Monoclinic BaMg2N2 from first principles

The formula and the starting structure were drawn at random, so another structure may well be more stable.

The geometry is from PBE (VASP, 520 eV cutoff) under symmetry constraints. Values from the machine-learned potential PET-OMAD-S follow a separate relaxation.

Computing times, on virtual CPUs of a shared server
Method | k-points | One run
PBE (VASP) | 9×11×7 | 2.1 min on 1 CPU
r2SCAN+D4 (VASP) | 9×11×7 | 6.5 min on 1 CPU
PET-OMAD-S | n/a | under 1 s on 1 CPU
One run is the wall time to compute the 5-atom cell from scratch, at fixed geometry with those k-points, plus any analysis of its bands, orbitals and charges, which differs between methods.

The density of states is a broadened average over interpolated bands, and can be 20% or more from the value at the Fermi level itself.

data_BaMg2N2
_symmetry_space_group_name_H-M 'P2/m'
_symmetry_Int_Tables_number 10
_cell_length_a 4.518
_cell_length_b 3.454
_cell_length_c 6.314
_cell_angle_alpha 90
_cell_angle_beta 110.52
_cell_angle_gamma 90
loop_
_atom_site_label
_atom_site_fract_x
_atom_site_fract_y
_atom_site_fract_z
N1 0.5 0.5 0
N2 0 0 0.5
Mg1 0.7758 0 0.1633
Ba1 0.5 0.5 0.5

At 0 K, PET-OMAD-S finds it unstable, with imaginary vibration in a supercell of 80 atoms (down to 29i cm⁻¹).

Method | Formation energy (eV/atom) | Volume per atom (Å³) | Bulk modulus (GPa) | Density of states at E_F (states/eV per atom)
PBE | −0.349 | 18.45 | n/a | 0.25
PET-OMAD-S | −0.399 | 18.00 | 64 | n/a

It has no band gap in PBE, and the states at the Fermi level are mainly N p. In GPAW, PBE gives a formation energy of −0.295 eV/atom.